Relaxed structures: Fm-3m BaTe(100) on R-3m RbDyO2(10-14)

6 cells of BaTe(100) on 6 of RbDyO2(10-14), with [011] along [1-210]; the film is strained by +4.7% and +2.2% in the plane and −0.9% along its normal. The learned potential PET-MAD placed the film on the substrate, for up to three pairs of terminations. DFT then relaxed up to 6 Å on each side of the interface, with the rest of the substrate held and the rest of the film rigid, and the same atoms of each slab alone.

The interface (36 Ba, 48 Dy, 96 O, 48 Rb and 36 Te atoms), relaxed in r2SCAN+rVV10:
264
Lattice="10.3993 0 0 0 15.2262 0 0 0 53.76" pbc="T T F"
Rb 1.742 4.134 7.28
Rb 5.208 4.134 7.28
Rb 8.674 4.134 7.28
Rb 1.742 11.747 7.28
Rb 5.208 11.747 7.28
Rb 8.674 11.747 7.28
O 3.462 6.509 7.568
O 6.929 6.509 7.568
O 10.395 6.509 7.568
O 3.462 14.122 7.568
O 6.929 14.122 7.568
O 10.395 14.122 7.568
Dy 1.731 0.283 7.828
Dy 5.197 0.283 7.828
Dy 8.664 0.283 7.828
Dy 1.731 7.896 7.828
Dy 5.197 7.896 7.828
Dy 8.664 7.896 7.828
O 3.464 1.851 7.936
O 6.93 1.851 7.936
O 10.397 1.851 7.936
O 3.464 9.465 7.936
O 6.93 9.465 7.936
O 10.397 9.465 7.936
O 1.732 0.466 10.004
O 5.198 0.466 10.004
O 8.665 0.466 10.004
O 1.732 8.079 10.004
O 5.198 8.079 10.004
O 8.665 8.079 10.004
Dy 3.465 2.004 10.212
Dy 6.932 2.004 10.212
Dy 10.398 2.004 10.212
Rb 0.003 5.701 10.217
Rb 3.469 5.701 10.217
Rb 6.936 5.701 10.217
Dy 3.465 9.617 10.212
Dy 6.932 9.617 10.212
Dy 10.398 9.617 10.212
Rb 0.003 13.315 10.217
Rb 3.469 13.315 10.217
Rb 6.936 13.315 10.217
O 1.732 3.46 10.497
O 5.198 3.46 10.497
O 8.665 3.46 10.497
O 1.732 11.073 10.497
O 5.198 11.073 10.497
O 8.665 11.073 10.497
O 0 2.028 12.55
O 3.466 2.028 12.55
O 6.933 2.028 12.55
O 0 9.642 12.55
O 3.466 9.642 12.55
O 6.933 9.642 12.55
Dy 1.733 3.528 12.799
Dy 5.2 3.528 12.799
Dy 8.666 3.528 12.799
Rb 1.733 7.334 12.799
Rb 5.2 7.334 12.799
Rb 8.666 7.334 12.799
Dy 1.733 11.141 12.799
Dy 5.2 11.141 12.799
Dy 8.666 11.141 12.799
Rb 1.733 14.948 12.799
Rb 5.2 14.948 12.799
Rb 8.666 14.948 12.799
O 0 5.027 13.049
O 3.466 5.027 13.049
O 6.933 5.027 13.049
O 0 12.64 13.049
O 3.466 12.64 13.049
O 6.933 12.64 13.049
O 1.733 3.607 15.104
O 5.2 3.607 15.104
O 8.666 3.607 15.104
O 1.733 11.22 15.104
O 5.2 11.22 15.104
O 8.666 11.22 15.104
Rb 0 1.3 15.353
Rb 3.466 1.3 15.353
Rb 6.933 1.3 15.353
Dy 0 5.106 15.353
Dy 3.466 5.106 15.353
Dy 6.933 5.106 15.353
Rb 0 8.913 15.353
Rb 3.466 8.913 15.353
Rb 6.933 8.913 15.353
Dy 0 12.719 15.353
Dy 3.466 12.719 15.353
Dy 6.933 12.719 15.353
O 1.733 6.606 15.603
O 5.2 6.606 15.603
O 8.666 6.606 15.603
O 1.733 14.219 15.603
O 5.2 14.219 15.603
O 8.666 14.219 15.603
O 0 5.185 17.657
O 3.466 5.185 17.657
O 6.933 5.185 17.657
O 0 12.798 17.657
O 3.466 12.798 17.657
O 6.933 12.798 17.657
Rb 1.733 2.878 17.907
Rb 5.2 2.878 17.907
Rb 8.666 2.878 17.907
Dy 1.733 6.685 17.907
Dy 5.2 6.685 17.907
Dy 8.666 6.685 17.907
Rb 1.733 10.491 17.907
Rb 5.2 10.491 17.907
Rb 8.666 10.491 17.907
Dy 1.733 14.298 17.907
Dy 5.2 14.298 17.907
Dy 8.666 14.298 17.907
O 0 0.571 18.156
O 3.466 0.571 18.156
O 6.933 0.571 18.156
O 0 8.184 18.156
O 3.466 8.184 18.156
O 6.933 8.184 18.156
O 1.733 6.763 20.211
O 5.2 6.763 20.211
O 8.666 6.763 20.211
O 1.733 14.377 20.211
O 5.2 14.377 20.211
O 8.666 14.377 20.211
Dy 0 0.65 20.46
Dy 3.466 0.65 20.46
Dy 6.933 0.65 20.46
Rb 0 4.456 20.46
Rb 3.466 4.456 20.46
Rb 6.933 4.456 20.46
Dy 0 8.263 20.46
Dy 3.466 8.263 20.46
Dy 6.933 8.263 20.46
Rb 0 12.069 20.46
Rb 3.466 12.069 20.46
Rb 6.933 12.069 20.46
O 1.733 2.149 20.71
O 5.2 2.149 20.71
O 8.666 2.149 20.71
O 1.733 9.762 20.71
O 5.2 9.762 20.71
O 8.666 9.762 20.71
O 0 0.743 22.748
O 3.467 0.743 22.754
O 6.933 0.743 22.754
O 0 8.314 22.791
O 3.459 8.322 22.783
O 6.941 8.322 22.783
Rb 5.2 13.684 22.884
Dy 1.717 2.189 23.037
Dy 5.201 2.189 22.968
Dy 8.682 2.188 23.039
Rb 5.201 6.056 23.029
Dy 1.728 9.807 23.05
Dy 5.2 9.793 23.015
Rb 1.715 13.704 23.006
Rb 8.684 13.705 23.01
Rb 1.743 6.065 23.124
Rb 8.658 6.064 23.122
Dy 8.671 9.807 23.05
O 3.449 11.318 23.206
O 6.952 11.318 23.209
O 3.437 3.737 23.28
O 6.963 3.736 23.283
O 0 11.312 23.306
O 0.001 3.754 23.449
O 5.2 2.252 25.192
O 1.753 2.228 25.276
O 8.649 2.228 25.278
O 5.199 9.988 25.269
O 1.763 9.967 25.367
O 8.638 9.966 25.369
Dy 3.498 11.566 25.364
Dy 6.901 11.566 25.367
O 5.2 12.957 25.39
Dy 3.527 3.722 25.456
Dy 6.874 3.721 25.46
Dy 0.001 11.541 25.507
O 5.2 5.167 25.636
O 1.755 12.924 25.611
O 8.645 12.923 25.616
Rb 3.531 0.036 25.724
Rb 6.867 0.036 25.733
Dy 0.002 3.625 25.683
Rb 0 7.706 25.771
Rb 3.52 7.716 25.842
Rb 6.88 7.713 25.838
Rb 0.002 15.197 25.959
O 1.811 4.995 26.3
O 8.592 4.995 26.301
Ba 2.452 5.101 28.738
Ba 7.969 5.101 28.741
Te 5.215 2.365 28.834
Te 0.013 2.353 28.962
Te 5.215 12.619 29.014
Te 5.213 7.704 29.08
Te 0.015 12.617 29.091
Te 0.015 7.732 29.183
Ba 2.593 10.15 29.173
Ba 7.836 10.15 29.17
Ba 2.617 15.104 29.278
Ba 7.813 15.102 29.277
Ba 5.215 2.575 32.435
Ba 0.015 2.557 32.493
Te 2.601 5.019 32.482
Te 7.828 5.02 32.483
Ba 5.215 7.513 32.503
Ba 0.015 7.524 32.57
Te 2.617 10.112 32.566
Te 7.813 10.112 32.565
Ba 0.015 12.61 32.568
Ba 5.215 12.607 32.55
Te 2.622 15.181 32.582
Te 7.808 15.181 32.582
Te 0.015 2.491 36.019
Te 5.215 2.491 36.019
Ba 2.615 5.029 36.019
Ba 7.815 5.029 36.019
Te 0.015 7.566 36.019
Te 5.215 7.566 36.019
Ba 2.615 10.104 36.019
Ba 7.815 10.104 36.019
Te 0.015 12.642 36.019
Te 5.215 12.642 36.019
Ba 2.615 15.18 36.019
Ba 7.815 15.18 36.019
Ba 0.015 2.491 39.499
Ba 5.215 2.491 39.499
Te 2.615 5.029 39.499
Te 7.815 5.029 39.499
Ba 0.015 7.566 39.499
Ba 5.215 7.566 39.499
Te 2.615 10.104 39.499
Te 7.815 10.104 39.499
Ba 0.015 12.642 39.499
Ba 5.215 12.642 39.499
Te 2.615 15.18 39.499
Te 7.815 15.18 39.499
Te 0.015 2.495 42.974
Te 5.214 2.495 42.974
Ba 2.623 5.035 42.995
Ba 7.823 5.035 42.995
Te 0.015 7.571 42.974
Te 5.214 7.571 42.974
Ba 2.623 10.111 42.995
Ba 7.823 10.111 42.995
Te 0.015 12.646 42.974
Te 5.214 12.646 42.974
Ba 2.623 15.186 42.995
Ba 7.823 15.186 42.995
Ba 0.022 2.492 46.36
Ba 5.221 2.492 46.36
Te 2.619 5.032 46.44
Te 7.819 5.032 46.44
Ba 0.022 7.567 46.36
Ba 5.221 7.567 46.36
Te 2.619 10.107 46.44
Te 7.819 10.107 46.44
Ba 0.022 12.643 46.36
Ba 5.221 12.643 46.36
Te 2.619 15.182 46.44
Te 7.819 15.182 46.44

The strained slab of Fm-3m BaTe(100) alone (36 Ba and 36 Te atoms), relaxed in r2SCAN+rVV10:
72
Lattice="10.3993 0 0 0 15.2262 0 0 0 30.72" pbc="T T F"
Te 0.019 2.499 6.676
Te 5.22 2.496 6.675
Te 0.02 7.569 6.677
Te 5.219 7.574 6.677
Te 0.02 12.647 6.678
Te 5.219 12.647 6.677
Ba 2.621 5.03 6.758
Ba 7.826 5.028 6.758
Ba 2.625 10.106 6.76
Ba 7.823 10.104 6.76
Ba 2.623 15.177 6.761
Ba 7.82 15.179 6.76
Ba 0.018 2.495 10.125
Ba 5.219 2.496 10.125
Te 2.617 5.035 10.147
Te 7.816 5.034 10.147
Ba 0.021 7.567 10.125
Ba 5.219 7.568 10.124
Te 2.616 10.109 10.146
Te 7.817 10.11 10.147
Ba 0.019 12.644 10.126
Ba 5.219 12.644 10.127
Te 2.616 15.185 10.147
Te 7.817 15.185 10.146
Te 0.016 2.491 13.624
Te 5.216 2.491 13.624
Ba 2.616 5.029 13.624
Ba 7.816 5.029 13.624
Te 0.016 7.567 13.624
Te 5.216 7.567 13.624
Ba 2.616 10.105 13.624
Ba 7.816 10.105 13.624
Te 0.016 12.642 13.624
Te 5.216 12.642 13.624
Ba 2.616 15.18 13.624
Ba 7.816 15.18 13.624
Ba 0.016 2.491 17.104
Ba 5.216 2.491 17.104
Te 2.616 5.029 17.104
Te 7.816 5.029 17.104
Ba 0.016 7.567 17.104
Ba 5.216 7.567 17.104
Te 2.616 10.105 17.104
Te 7.816 10.105 17.104
Ba 0.016 12.642 17.104
Ba 5.216 12.642 17.104
Te 2.616 15.18 17.104
Te 7.816 15.18 17.104
Te 0.016 2.496 20.579
Te 5.215 2.496 20.579
Ba 2.624 5.035 20.6
Ba 7.824 5.035 20.6
Te 0.016 7.571 20.579
Te 5.215 7.571 20.579
Ba 2.624 10.111 20.6
Ba 7.824 10.111 20.6
Te 0.016 12.647 20.579
Te 5.215 12.647 20.579
Ba 2.624 15.186 20.6
Ba 7.824 15.186 20.6
Ba 0.023 2.492 23.965
Ba 5.223 2.492 23.965
Te 2.62 5.032 24.046
Te 7.82 5.032 24.046
Ba 0.023 7.568 23.965
Ba 5.223 7.568 23.965
Te 2.62 10.107 24.046
Te 7.82 10.107 24.046
Ba 0.023 12.643 23.965
Ba 5.223 12.643 23.965
Te 2.62 15.183 24.046
Te 7.82 15.183 24.046
